Relaxed point defects in MgZnSn2As4 (I-4)

Each is one defect in a periodic cell, named by the atoms that it adds and removes. Nearby atoms may have rearranged, and its site needn't be the most stable one. Unless it was free, the lattice is the bulk crystal's, which may come from another functional.

Ga in place of one Sn atom (As24GaMg6Sn11Zn6, charge +1), relaxed in r2SCAN+rVV10:
48
Lattice="2.9711 -8.9134 -5.9239 2.9711 8.9134 -5.9239 8.9134 -2.9711 5.9239" pbc="T T T"
Sn 8.895 -0.007 -8.898
Zn 5.631 -2.719 -8.597
As 4.379 1.589 -7.581
As 4.497 -4.467 -7.415
As 7.335 -1.479 -7.386
Mg 8.882 -2.992 -5.987
Sn 5.79 0.13 -5.974
Sn 5.957 -5.984 -5.87
Mg 2.965 2.93 -5.892
As 6.87 2.101 -4.6
As 5.027 3.868 -4.599
As 10.288 -1.429 -4.489
As 4.356 -7.379 -4.374
As 7.555 -4.526 -4.428
As 13.432 -4.51 -4.447
As 4.377 -1.402 -4.424
Sn 6.023 -2.918 -3.074
Zn 2.975 -5.92 -2.957
Sn 11.823 -2.995 -3.044
Zn 8.906 5.903 -2.953
Zn 8.877 -5.959 -2.927
Zn 2.998 -0.02 -2.927
Zn 9.256 -0.202 -2.703
Ga 5.932 2.946 -2.466
As 4.533 -4.499 -1.66
As 10.339 -10.518 -1.506
As 7.454 -7.38 -1.497
As 10.331 -4.533 -1.54
As 1.603 -1.465 -1.47
As 7.487 -1.366 -1.529
As 4.401 1.398 -1.468
As 10.409 1.492 -1.461
As 7.484 4.501 -1.505
Sn 8.949 -8.905 -0.009
Mg 5.955 -5.89 -0.02
Mg 11.891 -5.932 -0.021
Sn 3.121 -3.053 -0.045
Sn 8.919 -2.967 -0.002
Mg 0.048 -0.014 -0.012
Mg 5.919 -0.016 0.042
Sn 8.848 2.951 0.04
As 10.495 -7.465 1.516
As 7.371 -4.4 1.536
As 4.534 -1.569 1.567
As 10.478 -1.572 1.558
As 7.33 1.508 1.577
Sn 8.967 -5.915 2.953
Sn 8.894 -0.051 2.966

Ga in place of one Sn atom (As64GaMg16Sn31Zn16, charge -1), relaxed in r2SCAN+rVV10:
128
Lattice="0 -11.8845 -11.8478 -11.8845 0 -11.8478 11.8845 0 -11.8478" pbc="T T T"
Mg 0.004 -11.882 -35.516
Sn -2.92 -11.86 -32.533
Zn -0.038 -8.958 -32.526
As -1.354 -10.408 -31.043
Ga 0.003 -11.883 -29.616
Mg -2.932 -8.937 -29.64
Mg 2.948 -8.941 -29.594
Sn -0.002 -5.952 -29.622
As 1.49 -10.529 -28.198
As -4.362 -10.461 -28.099
As -1.562 -7.373 -28.089
Zn 2.932 -11.842 -26.704
Sn 0.029 -8.96 -26.715
Sn -5.933 -8.923 -26.669
Zn 8.915 -11.881 -26.647
Zn -2.965 -5.944 -26.648
Zn 2.969 -5.946 -26.648
As -7.472 -10.473 -25.217
As -1.529 -10.483 -25.249
As 4.406 -10.485 -25.235
As -4.408 -7.356 -25.22
As 1.523 -7.372 -25.24
As -1.53 -4.528 -25.214
Mg 5.95 -11.873 -23.686
Sn -8.918 -8.924 -23.687
Sn -2.954 -8.925 -23.718
Sn 2.974 -8.914 -23.716
Sn 8.916 -8.914 -23.686
Mg -5.938 -5.939 -23.69
Mg 0.016 -5.943 -23.694
Sn -2.956 -2.957 -23.686
Sn 2.973 -2.969 -23.685
As -4.527 -10.337 -22.178
As 1.409 -10.339 -22.179
As -7.35 -7.484 -22.172
As -1.403 -7.489 -22.18
As 4.535 -7.492 -22.176
As -4.526 -4.396 -22.17
As 1.398 -4.384 -22.154
As 7.373 -10.353 -22.15
As -10.477 -10.337 -22.147
As -1.397 -1.545 -22.146
Sn 2.975 -11.882 -20.745
Zn -5.941 -8.915 -20.73
Zn 0.006 -8.911 -20.732
Zn 5.951 -8.914 -20.732
Sn -2.957 -5.938 -20.736
Sn 2.975 -5.939 -20.744
Zn -5.938 -2.966 -20.73
Zn 5.939 -2.97 -20.731
Zn 0.045 -2.925 -20.671
Sn 2.928 -0.023 -20.685
As -7.383 -10.32 -19.301
As -1.436 -10.324 -19.301
As 4.51 -10.326 -19.297
As -10.449 -7.51 -19.299
As -4.5 -7.501 -19.302
As 1.443 -7.501 -19.297
As 7.39 -7.508 -19.293
As -7.379 -4.381 -19.3
As -1.432 -4.373 -19.294
As 4.502 -4.378 -19.292
As -4.495 -1.562 -19.302
As 1.362 -1.473 -19.194
Sn -5.95 -11.881 -17.78
Mg -2.968 -8.911 -17.766
Mg 2.977 -8.911 -17.766
Sn -5.94 -5.942 -17.776
Sn 0.009 -5.932 -17.775
Sn 5.946 -5.943 -17.779
Mg -8.91 -2.969 -17.765
Mg 8.914 -2.969 -17.766
Mg 2.941 -2.945 -17.793
Sn -5.927 -0.002 -17.779
Mg -2.946 -2.94 -17.744
As -4.373 -4.513 -16.251
As -1.482 -1.355 -16.349
As 4.371 -1.422 -16.25
As -4.378 -10.459 -16.25
As 1.566 -10.458 -16.246
As -7.508 -7.371 -16.25
As -1.556 -7.366 -16.247
As 4.384 -7.366 -16.242
As -10.321 -4.517 -16.249
As 1.57 -4.509 -16.244
As 7.509 -4.517 -16.246
As -7.5 -1.423 -16.247
Sn -0.022 -2.926 -14.867
Zn -2.927 -0.047 -14.856
Sn -5.942 -8.915 -14.814
Sn 0.001 -8.913 -14.808
Zn -2.966 -5.938 -14.8
Zn 2.971 -5.937 -14.802
Sn -11.878 -2.971 -14.808
Sn -5.938 -2.972 -14.811
Sn 5.942 -2.962 -14.822
Zn -8.91 -0.001 -14.799
As -1.529 -10.475 -13.364
As -4.404 -7.356 -13.37
As 1.538 -7.354 -13.366
As -7.478 -4.529 -13.369
As -1.518 -4.514 -13.393
As 4.415 -4.527 -13.373
As -10.35 -1.408 -13.363
As -4.4 -1.401 -13.385
As 1.534 -1.402 -13.399
As 7.479 -1.41 -13.368
Sn -2.969 -2.973 -11.867
Sn 2.961 -2.959 -11.871
Mg 0.003 0.001 -11.862
Mg -5.94 -5.942 -11.843
Mg -0.009 -5.938 -11.846
Mg -5.944 -0.009 -11.838
As -1.393 -7.498 -10.311
As -4.529 -4.394 -10.325
As 1.41 -4.393 -10.33
As -7.366 -1.531 -10.303
As -1.404 -1.546 -10.334
As 4.534 -1.546 -10.332
Sn -2.968 -5.947 -8.894
Sn 2.964 -5.944 -8.889
Zn -0.002 -2.973 -8.884
Sn -2.969 -0.004 -8.898
As -4.503 -1.558 -7.451
As 1.441 -1.56 -7.454
As -1.437 -4.383 -7.448
Sn 0.003 0.001 -5.93
As -1.559 -1.425 -4.395

Rh in place of one Sn atom (As24Mg6RhSn11Zn6, charge -1), relaxed in r2SCAN+rVV10:
48
Lattice="2.9711 -8.9134 -5.9239 2.9711 8.9134 -5.9239 8.9134 -2.9711 5.9239" pbc="T T T"
Zn 6.024 -3.009 -8.874
Zn 5.948 2.976 -8.858
As 4.518 -4.363 -7.469
As 7.39 -1.512 -7.432
As 4.527 1.556 -7.417
Sn 5.964 -6.016 -6.034
Mg 8.96 -3.042 -6.049
Mg 2.969 -8.902 -5.913
Sn 11.868 0.018 -5.919
Sn 5.99 0.061 -5.814
Mg 3.045 2.958 -5.803
Mg 8.854 2.969 -5.832
Sn 5.944 5.871 -5.803
As 7.498 -4.536 -4.488
As 4.388 -7.351 -4.409
As 13.472 -4.545 -4.409
As 4.363 -1.454 -4.416
As 10.283 -1.447 -4.428
As 7.344 1.64 -4.16
As 4.592 4.297 -4.161
Sn 5.955 -8.887 -2.973
Zn 8.891 -5.942 -3.009
Sn 5.93 -3.017 -3.015
Sn 11.904 -2.968 -2.963
Zn 8.875 0.032 -2.958
Zn 2.865 -0.148 -2.927
Sn 11.852 2.929 -2.925
Rh 5.95 2.949 -2.723
As 4.36 1.416 -1.815
As 7.513 4.511 -1.786
As 10.336 -4.542 -1.561
As 7.465 -1.453 -1.569
As 10.385 -10.405 -1.518
As 7.457 -7.307 -1.493
As 4.41 -4.53 -1.497
As 10.356 1.346 -1.459
As 1.493 -1.512 -1.437
Mg 5.91 0.086 -0.172
Sn 8.894 3.034 -0.085
Mg 11.864 -5.953 -0.02
Sn 8.903 -2.989 -0.024
As 7.332 1.56 1.444
As 10.464 -7.482 1.543
As 10.453 -1.586 1.546
As 4.571 -1.447 1.467
As 7.361 -4.39 1.558
Sn 8.914 0.049 2.909
Zn 6.002 -2.852 2.952

Rh in place of one Sn atom (As24Mg6RhSn11Zn6, charge +1), relaxed in r2SCAN+rVV10:
48
Lattice="2.9711 -8.9134 -5.9239 2.9711 8.9134 -5.9239 8.9134 -2.9711 5.9239" pbc="T T T"
Zn 5.94 -2.954 -8.844
Sn 8.895 0 -8.846
As 4.507 -4.387 -7.432
As 7.261 -1.458 -7.33
As 4.674 1.452 -7.347
Rh 5.927 -0.02 -5.957
Sn 5.933 -5.936 -5.898
Mg 8.907 -2.965 -5.912
Mg 3.026 -2.918 -5.902
Mg 8.864 2.912 -5.944
Mg 2.986 2.957 -5.933
As 4.535 -1.237 -4.495
As 7.323 1.242 -4.541
As 4.371 -7.383 -4.375
As 7.507 -4.503 -4.383
As 13.464 -4.521 -4.413
As 10.373 -1.441 -4.4
As 4.369 4.525 -4.39
Zn 8.929 -5.943 -2.957
Sn 5.968 -2.924 -2.98
Zn 2.952 0.039 -2.987
Zn 8.909 -0.045 -3.008
Sn 5.904 2.924 -2.989
Zn 8.897 5.927 -2.971
Zn 3 -5.939 -2.929
Sn 11.933 -2.987 -2.923
As 1.563 -1.411 -1.561
As 10.323 1.386 -1.571
As 7.457 4.503 -1.561
As 10.345 -10.49 -1.539
As 7.496 -7.354 -1.511
As 4.413 -4.487 -1.536
As 10.351 -4.532 -1.507
As 7.484 -1.389 -1.512
As 4.371 1.402 -1.516
Sn 8.952 -8.911 -0.004
Sn 2.968 -2.958 0.005
Sn 8.882 -2.996 0.001
Mg 0.014 0 -0.018
Mg 5.918 0.003 0.01
Sn 8.905 2.96 0.006
As 10.514 -7.478 1.548
As 7.315 -4.445 1.521
As 10.447 -1.539 1.499
As 7.344 1.536 1.528
As 4.512 -1.537 1.555
Sn 8.913 -5.953 2.952
Sn 8.905 0.004 2.963

Rh in place of one Sn atom (As24Mg6RhSn11Zn6, charge -3), relaxed in r2SCAN+rVV10:
48
Lattice="2.9711 -8.9134 -5.9239 2.9711 8.9134 -5.9239 8.9134 -2.9711 5.9239" pbc="T T T"
Mg 5.94 -0.007 -11.836
Zn 5.923 -2.968 -8.917
Sn 8.773 -0.104 -8.852
As 4.499 -4.374 -7.445
As 7.025 -1.46 -7.354
As 4.804 1.479 -7.397
Sn 5.956 -5.947 -5.93
Mg 3.052 -2.866 -5.883
Mg 8.734 -2.82 -5.912
Rh 5.918 0.042 -5.938
Sn 11.835 0.025 -5.944
Mg 3.116 2.836 -5.91
Sn 5.945 5.877 -5.909
Mg 8.833 2.815 -5.831
As 4.597 -1.368 -4.478
As 4.371 -7.344 -4.41
As 7.49 -4.497 -4.377
As 13.411 -4.508 -4.399
As 10.274 -1.378 -4.394
As 7.346 1.286 -4.416
As 4.387 4.48 -4.352
Zn 2.904 -5.901 -3.024
Zn 8.91 -5.945 -2.955
Zn 3.086 -0.129 -2.992
Zn 8.861 0.069 -2.96
Sn 6.036 2.963 -2.962
Sn 5.853 -3.008 -2.93
Sn 11.949 -2.849 -2.93
Sn 11.86 2.938 -2.926
Zn 8.876 5.923 -2.949
As 7.421 -7.373 -1.571
As 10.332 -10.472 -1.525
As 4.381 -4.643 -1.469
As 10.38 -4.526 -1.544
As 7.505 -1.482 -1.527
As 1.56 -1.434 -1.515
As 10.37 1.339 -1.452
As 4.415 1.428 -1.542
As 7.418 4.617 -1.429
Sn 8.912 -3.03 0.023
Mg 5.947 -0.031 -0.043
Sn 8.902 2.986 0.002
As 10.449 -7.41 1.465
As 7.304 -4.466 1.548
As 4.522 -1.549 1.516
As 7.353 1.509 1.52
As 10.511 -1.611 1.552
Sn 8.94 -0.024 2.955

Rh in place of one Sn atom (As24Mg6RhSn11Zn6, charge -2, atomic moments summing to 0.7 μB), relaxed in r2SCAN+rVV10:
48
Lattice="2.9711 -8.9134 -5.9239 2.9711 8.9134 -5.9239 8.9134 -2.9711 5.9239" pbc="T T T"
Zn 5.931 -3.018 -8.953
Sn 8.805 -0.092 -8.859
Zn 5.897 2.93 -8.852
As 4.494 -4.376 -7.45
As 7.059 -1.491 -7.428
As 4.739 1.392 -7.319
Sn 5.935 -5.944 -5.921
Mg 3.026 -2.909 -5.872
Mg 8.749 -2.838 -5.925
Rh 6.079 0.042 -5.931
Sn 11.853 0.01 -5.927
Mg 3.065 2.851 -5.918
Mg 8.839 2.869 -5.869
Sn 5.947 5.905 -5.928
Mg 2.969 8.896 -5.917
As 4.566 -1.303 -4.555
As 4.37 -7.367 -4.396
As 7.48 -4.491 -4.386
As 13.414 -4.531 -4.408
As 10.289 -1.404 -4.385
As 7.367 1.363 -4.382
As 4.402 4.463 -4.398
Zn 8.884 -5.948 -2.959
Sn 5.875 -2.931 -2.993
Zn 3.065 -0.087 -3.026
Zn 8.895 0.066 -2.97
Zn 8.892 5.926 -2.962
Sn 11.936 -2.915 -2.93
Sn 6.001 2.988 -2.928
Sn 11.884 2.951 -2.942
As 10.333 -10.478 -1.522
As 7.425 -7.382 -1.546
As 4.409 -4.565 -1.521
As 10.356 -4.55 -1.532
As 1.569 -1.412 -1.536
As 7.493 -1.436 -1.53
As 4.388 1.429 -1.543
As 10.372 1.371 -1.476
As 7.432 4.624 -1.445
Sn 8.9 -3.01 0
Mg 5.926 -0.009 -0.035
Sn 8.889 2.983 -0.004
As 10.479 -7.482 1.529
As 7.324 -4.453 1.532
As 10.473 -1.586 1.538
As 4.521 -1.546 1.519
As 7.336 1.521 1.52
Sn 8.915 -0.012 2.958

Rh in place of one Sn atom (As24Mg6RhSn11Zn6, atomic moments summing to 0.7 μB), relaxed in r2SCAN+rVV10:
48
Lattice="2.9711 -8.9134 -5.9239 2.9711 8.9134 -5.9239 8.9134 -2.9711 5.9239" pbc="T T T"
Zn 5.917 -2.996 -8.9
Sn 8.844 -0.041 -8.844
Zn 5.946 2.932 -8.825
As 4.494 -4.395 -7.442
As 7.154 -1.484 -7.382
As 4.655 1.377 -7.351
Sn 5.926 -5.943 -5.904
Mg 3.015 -2.931 -5.902
Mg 8.831 -2.908 -5.924
Rh 5.992 0.022 -5.93
Mg 3.02 2.901 -5.923
Mg 8.839 2.89 -5.905
Sn 5.935 5.935 -5.923
As 4.535 -1.263 -4.548
As 4.364 -7.385 -4.383
As 7.49 -4.496 -4.388
As 13.44 -4.532 -4.424
As 10.332 -1.427 -4.397
As 7.343 1.284 -4.428
As 4.382 4.491 -4.395
Zn 8.882 -5.956 -2.958
Sn 11.906 -2.988 -2.951
Sn 5.944 -2.907 -2.991
Zn 3.023 0.001 -3.008
Zn 8.927 0.006 -2.968
Sn 11.891 2.962 -2.962
Zn 8.895 5.927 -2.967
Sn 5.948 2.958 -2.947
As 1.578 -1.403 -1.561
As 10.335 -10.487 -1.53
As 7.45 -7.374 -1.514
As 10.335 -4.554 -1.522
As 4.417 -4.502 -1.537
As 7.489 -1.397 -1.505
As 4.384 1.418 -1.516
As 10.362 1.389 -1.519
As 7.45 4.56 -1.505
Sn 8.925 -8.909 0.002
Sn 8.886 -3.005 0.002
Mg 0.009 -0.011 -0.018
Mg 5.912 -0.004 0.009
Sn 8.891 2.962 0.002
As 7.316 -4.451 1.524
As 10.454 -1.562 1.518
As 7.334 1.53 1.532
As 10.509 -7.496 1.559
As 4.5 -1.544 1.552
Sn 8.902 -0.01 2.96

Cu in place of one Zn atom (As64CuMg16Sn32Zn15, charge -1), relaxed in r2SCAN+rVV10:
128
Lattice="0 -11.8845 -11.8478 -11.8845 0 -11.8478 11.8845 0 -11.8478" pbc="T T T"
Sn -2.954 -11.863 -32.558
Cu -0.005 -8.917 -32.57
As -1.392 -10.28 -31.193
Sn -0.032 -11.867 -29.644
Mg -2.947 -8.929 -29.639
As -4.371 -10.454 -28.103
As 1.559 -10.464 -28.108
As -1.559 -7.365 -28.106
Zn 2.965 -11.882 -26.657
Sn 0.001 -8.915 -26.677
Zn -2.966 -5.946 -26.657
Zn -8.911 -11.883 -26.643
Zn 8.916 -11.879 -26.645
As -7.476 -10.468 -25.218
As -1.532 -10.474 -25.226
As 4.409 -10.477 -25.223
As -4.41 -7.35 -25.222
As 1.531 -7.354 -25.226
As -1.535 -4.528 -25.223
Mg -11.872 -11.86 -23.664
Mg 5.949 -11.876 -23.684
Sn -8.939 -8.943 -23.675
Sn -2.972 -8.916 -23.704
Sn 2.972 -8.911 -23.704
Mg -5.952 -5.951 -23.684
Mg 0 -5.941 -23.693
As -4.537 -10.339 -22.171
As 1.411 -10.339 -22.171
As 7.364 -10.339 -22.171
As -7.366 -7.49 -22.173
As -1.411 -7.488 -22.172
As 4.537 -7.489 -22.171
As -4.536 -4.399 -22.173
As 1.408 -4.393 -22.173
As -1.411 -1.538 -22.166
As -10.538 -10.286 -22.118
Sn -8.945 -11.862 -20.769
Zn -5.955 -8.912 -20.73
Zn 0 -8.913 -20.727
Zn 5.954 -8.915 -20.728
Sn -8.934 -5.969 -20.71
Sn -2.974 -5.942 -20.735
Sn 2.973 -5.939 -20.743
Zn -5.944 -2.973 -20.727
Zn 0.006 -2.959 -20.725
Zn 5.942 -2.97 -20.725
As -7.393 -10.327 -19.303
As -1.44 -10.325 -19.296
As 4.507 -10.322 -19.294
As -10.496 -7.553 -19.348
As -4.509 -7.504 -19.297
As 1.439 -7.5 -19.297
As 7.393 -7.501 -19.303
As -7.384 -4.385 -19.3
As -1.437 -4.378 -19.297
As 4.502 -4.38 -19.292
As -4.506 -1.561 -19.3
As 1.437 -1.545 -19.295
Sn -5.949 -11.878 -17.785
Mg -8.939 -8.898 -17.792
Mg -2.974 -8.912 -17.763
Mg 2.971 -8.912 -17.762
Sn -11.853 -5.964 -17.797
Sn -5.949 -5.94 -17.776
Sn -0.002 -5.942 -17.774
Sn 5.949 -5.95 -17.785
Mg -8.911 -2.974 -17.764
Mg -2.977 -2.968 -17.764
Mg 2.961 -2.963 -17.771
Sn -5.937 -0.003 -17.775
As -7.515 -7.373 -16.255
As -4.384 -10.461 -16.247
As 1.561 -10.457 -16.241
As -1.563 -7.369 -16.241
As 4.383 -7.366 -16.244
As -10.324 -4.514 -16.245
As -4.381 -4.52 -16.246
As 1.564 -4.517 -16.244
As 7.505 -4.518 -16.25
As -7.507 -1.423 -16.244
As -1.561 -1.431 -16.243
As 4.379 -1.425 -16.249
Sn -5.945 -8.909 -14.816
Sn -0.001 -8.913 -14.798
Sn 5.945 -8.919 -14.815
Zn -8.912 -5.938 -14.807
Zn -2.975 -5.944 -14.796
Zn 2.967 -5.948 -14.797
Sn -5.943 -2.971 -14.813
Sn -0.006 -2.976 -14.81
Sn 5.942 -2.972 -14.816
Zn -2.973 -0.003 -14.808
As -1.539 -10.47 -13.36
As -4.413 -7.357 -13.37
As 1.535 -7.355 -13.359
As -7.476 -4.531 -13.371
As -1.531 -4.541 -13.362
As 4.409 -4.531 -13.372
As -10.357 -1.401 -13.362
As -4.411 -1.409 -13.371
As 1.534 -1.414 -13.373
As 7.475 -1.411 -13.371
Sn -8.909 -2.964 -11.851
Sn -2.978 -2.977 -11.851
Sn -2.949 -8.884 -11.828
Mg -0.018 -5.965 -11.815
Mg -5.937 -5.935 -11.84
Sn 2.965 -2.978 -11.845
Sn 8.918 -2.966 -11.846
Mg -5.952 -0.004 -11.84
Mg -0.001 -0.001 -11.844
As -1.349 -7.543 -10.272
As -4.533 -4.396 -10.312
As 1.409 -4.406 -10.316
As -7.353 -1.546 -10.313
As -1.408 -1.55 -10.325
As 4.535 -1.545 -10.326
Sn -2.94 -5.965 -8.922
Zn -0.007 -2.984 -8.876
Sn -2.972 -0.003 -8.895
Sn 2.974 -0.001 -8.887
As -1.437 -4.399 -7.445
As -4.502 -1.561 -7.446
As 1.436 -1.563 -7.45
Mg -2.962 -2.978 -5.923
Sn 0.001 0 -5.926
As -1.564 -1.425 -4.396
Sn 0.006 -2.968 -2.964

Cu in place of one Zn atom (As64CuMg16Sn32Zn15, charge +1, atomic moments summing to 1.2 μB), relaxed in r2SCAN+rVV10:
128
Lattice="0 -11.8845 -11.8478 -11.8845 0 -11.8478 11.8845 0 -11.8478" pbc="T T T"
Mg 0.01 -11.863 -35.497
Cu -0.001 -8.916 -32.564
As -1.415 -10.292 -31.208
Sn -0.007 -11.871 -29.658
As -4.367 -10.46 -28.104
As 1.559 -10.46 -28.107
As -1.562 -7.363 -28.106
Zn -2.966 -11.881 -26.654
Zn 2.968 -11.882 -26.661
Sn -0.001 -8.911 -26.676
Zn 2.966 -5.944 -26.653
Zn 8.917 -11.88 -26.635
As -7.47 -10.474 -25.216
As -1.53 -10.471 -25.224
As 4.402 -10.474 -25.224
As -4.404 -7.351 -25.222
As 1.528 -7.353 -25.222
As -1.532 -4.535 -25.224
Mg -5.939 -11.883 -23.685
Mg -0.001 -11.88 -23.689
Mg 5.937 -11.881 -23.692
Sn -8.921 -8.931 -23.679
Sn -2.969 -8.915 -23.702
Sn 2.968 -8.911 -23.703
Mg -5.939 -5.944 -23.69
Mg 0 -5.942 -23.688
Mg 5.939 -5.943 -23.686
As -4.533 -10.334 -22.164
As 1.407 -10.336 -22.167
As 7.345 -10.339 -22.165
As -7.346 -7.491 -22.168
As -1.406 -7.49 -22.169
As 4.534 -7.492 -22.167
As -4.533 -4.396 -22.162
As 1.407 -4.397 -22.164
As -1.409 -1.554 -22.164
As -10.497 -10.295 -22.076
Sn -2.969 -11.881 -20.737
Sn 2.971 -11.881 -20.737
Zn -5.943 -8.914 -20.722
Zn 0 -8.913 -20.725
Zn 5.943 -8.912 -20.723
Sn -2.968 -5.946 -20.736
Sn 2.972 -5.945 -20.738
Zn -5.943 -2.971 -20.726
Zn 0.001 -2.973 -20.721
Zn 5.942 -2.97 -20.715
As -10.48 -7.529 -19.365
As -7.383 -10.327 -19.296
As -1.438 -10.32 -19.291
As 4.503 -10.321 -19.291
As -4.502 -7.505 -19.292
As 1.439 -7.506 -19.293
As 7.379 -7.494 -19.299
As -7.381 -4.376 -19.283
As -1.439 -4.384 -19.29
As 4.499 -4.38 -19.291
As -4.504 -1.569 -19.283
As 1.445 -1.567 -19.293
Sn -5.941 -11.883 -17.777
Sn 0.003 -11.88 -17.776
Mg -8.934 -8.91 -17.795
Mg -2.969 -8.912 -17.757
Mg 2.97 -8.912 -17.758
Mg 8.926 -8.909 -17.794
Sn -5.939 -5.944 -17.776
Sn -0.001 -5.949 -17.774
Sn 5.939 -5.941 -17.776
Mg -8.917 -2.964 -17.755
Mg -2.967 -2.978 -17.753
Mg 2.969 -2.976 -17.755
Mg 8.912 -2.962 -17.756
As -7.517 -7.366 -16.254
As -4.377 -10.462 -16.238
As 1.566 -10.462 -16.236
As -1.564 -7.367 -16.233
As 4.376 -7.364 -16.235
As -10.324 -4.524 -16.249
As -4.378 -4.524 -16.232
As 1.562 -4.529 -16.236
As 7.504 -4.517 -16.245
As -7.505 -1.42 -16.233
As -1.559 -1.418 -16.247
As 4.381 -1.424 -16.243
Sn -5.947 -8.917 -14.818
Sn 0.002 -8.915 -14.808
Sn 5.948 -8.912 -14.818
Zn -2.971 -5.945 -14.788
Zn 2.967 -5.947 -14.785
Zn 8.914 -5.943 -14.811
Sn -5.941 -2.971 -14.811
Sn 0.004 -2.974 -14.813
Sn 5.943 -2.971 -14.816
Zn -8.914 0.001 -14.79
As -4.413 -7.355 -13.364
As -7.478 -4.536 -13.376
As -1.531 -4.541 -13.354
As 4.411 -4.53 -13.367
As -10.354 -1.402 -13.354
As -4.406 -1.404 -13.374
As 1.531 -1.406 -13.374
As 7.474 -1.41 -13.366
As -1.526 -10.469 -13.349
As 1.528 -7.361 -13.347
Sn -8.913 -2.977 -11.852
Sn -2.969 -2.965 -11.853
Sn 2.973 -2.965 -11.858
Sn 8.913 -2.977 -11.857
Sn -2.962 -8.903 -11.83
Mg -0.004 -5.963 -11.803
As -4.547 -4.379 -10.325
As 1.41 -4.388 -10.315
As -7.339 -1.561 -10.325
As -1.406 -1.544 -10.319
As 4.535 -1.546 -10.317
As -1.386 -7.532 -10.228
Sn -2.978 -5.927 -8.903
Sn 2.979 -5.939 -8.896
Zn -0.001 -2.969 -8.874
Sn -8.906 -0.014 -8.901
Sn 8.908 -0.006 -8.895
As -1.448 -4.37 -7.446
As -4.501 -1.558 -7.445
As 1.439 -1.559 -7.445
Sn 0.004 -5.951 -5.962
Sn 5.941 0 -5.929
As -1.561 -1.413 -4.386
Sn -0.001 -2.969 -2.966

Cu in place of one Zn atom (As64CuMg16Sn32Zn15, atomic moments summing to 0.6 μB), relaxed in r2SCAN+rVV10:
128
Lattice="0 -11.8845 -11.8478 -11.8845 0 -11.8478 11.8845 0 -11.8478" pbc="T T T"
Cu -0.013 -8.916 -32.56
As -1.398 -10.266 -31.164
Sn -0.019 -11.867 -29.637
Mg -2.961 -8.915 -29.619
Mg 2.954 -8.913 -29.62
As -4.374 -10.464 -28.095
As 1.56 -10.469 -28.09
As -1.563 -7.363 -28.087
Sn 0 -8.915 -26.666
Zn 8.912 -11.883 -26.647
Zn -2.972 -5.944 -26.646
Zn 2.971 -5.94 -26.643
As -7.472 -10.477 -25.222
As -1.533 -10.475 -25.216
As 4.41 -10.476 -25.213
As -4.413 -7.352 -25.212
As 1.53 -7.354 -25.215
As -1.535 -4.531 -25.215
Mg -11.869 -11.857 -23.663
Mg 5.948 -11.877 -23.678
Sn -8.936 -8.943 -23.699
Sn -2.974 -8.917 -23.698
Sn 2.972 -8.913 -23.697
Mg -5.952 -5.951 -23.678
Mg -0.001 -5.94 -23.683
Mg 5.946 -5.937 -23.679
As -4.538 -10.339 -22.163
As 1.408 -10.338 -22.164
As 7.366 -10.326 -22.166
As -7.37 -7.503 -22.17
As -1.41 -7.49 -22.166
As 4.536 -7.49 -22.164
As -4.536 -4.397 -22.162
As 1.407 -4.394 -22.163
As -1.405 -1.542 -22.164
As -10.525 -10.273 -22.105
Sn -8.937 -11.867 -20.764
Sn 8.939 -11.857 -20.73
Zn -5.953 -8.915 -20.724
Zn -0.001 -8.913 -20.722
Zn 5.95 -8.912 -20.722
Sn -8.944 -5.977 -20.732
Sn -2.972 -5.944 -20.732
Sn 2.972 -5.941 -20.736
Zn -5.946 -2.974 -20.721
Zn 0.005 -2.963 -20.718
Zn 5.941 -2.971 -20.717
As -7.391 -10.327 -19.295
As -1.44 -10.323 -19.291
As 4.506 -10.322 -19.29
As -10.494 -7.567 -19.321
As -4.509 -7.506 -19.294
As 1.438 -7.502 -19.292
As 7.389 -7.5 -19.297
As -7.398 -4.392 -19.296
As -1.439 -4.38 -19.292
As 4.5 -4.381 -19.285
As -4.494 -1.556 -19.297
As 1.438 -1.546 -19.292
Sn -5.949 -11.882 -17.78
Mg -2.975 -8.913 -17.76
Mg 2.971 -8.912 -17.759
Sn -11.868 -5.966 -17.789
Sn -5.949 -5.943 -17.778
Sn -0.002 -5.943 -17.773
Sn 5.947 -5.947 -17.78
Mg -8.917 -2.972 -17.759
Mg -2.974 -2.972 -17.758
Mg 2.963 -2.963 -17.764
Mg 8.918 -2.978 -17.764
As -4.384 -10.461 -16.242
As 1.564 -10.461 -16.24
As -7.516 -7.365 -16.246
As -1.567 -7.365 -16.239
As 4.382 -7.367 -16.24
As -10.322 -4.522 -16.24
As -4.385 -4.521 -16.242
As 1.562 -4.518 -16.24
As 7.505 -4.52 -16.242
As -7.506 -1.425 -16.24
As -1.566 -1.425 -16.238
As 4.378 -1.424 -16.24
Sn -5.949 -8.913 -14.816
Sn -0.001 -8.913 -14.811
Sn 5.947 -8.917 -14.815
Zn -2.974 -5.94 -14.794
Zn 2.969 -5.945 -14.798
Sn -11.882 -2.972 -14.81
Sn -5.944 -2.972 -14.809
Sn -0.002 -2.971 -14.809
Sn 5.942 -2.972 -14.815
Zn -8.915 -0.004 -14.795
Zn -2.974 -0.003 -14.796
Zn 2.97 0 -14.798
As -1.533 -10.472 -13.363
As 1.529 -7.352 -13.361
As -4.419 -7.35 -13.373
As -7.476 -4.531 -13.364
As -1.533 -4.537 -13.36
As 4.41 -4.534 -13.367
As -10.357 -1.404 -13.358
As -4.414 -1.409 -13.363
As 1.533 -1.412 -13.364
As 7.473 -1.409 -13.365
Sn -2.956 -8.886 -11.851
Mg -0.023 -5.966 -11.816
Sn -8.912 -2.967 -11.847
Sn -2.977 -2.975 -11.847
Sn 2.968 -2.977 -11.848
Sn 8.914 -2.968 -11.849
Mg -5.952 -0.003 -11.832
Mg -0.003 -0.002 -11.835
As -1.365 -7.552 -10.263
As -4.536 -4.392 -10.308
As 1.401 -4.402 -10.314
As -7.352 -1.55 -10.309
As -1.409 -1.551 -10.316
As 4.533 -1.548 -10.315
Sn -2.95 -5.96 -8.916
Zn -0.008 -2.981 -8.868
Sn -2.972 -0.002 -8.888
Sn 2.971 0.001 -8.884
As -1.44 -4.398 -7.441
As -4.502 -1.562 -7.44
As 1.436 -1.562 -7.445
Sn -0.001 0 -5.925
Sn 5.945 -0.004 -5.929
As -1.564 -1.425 -4.391
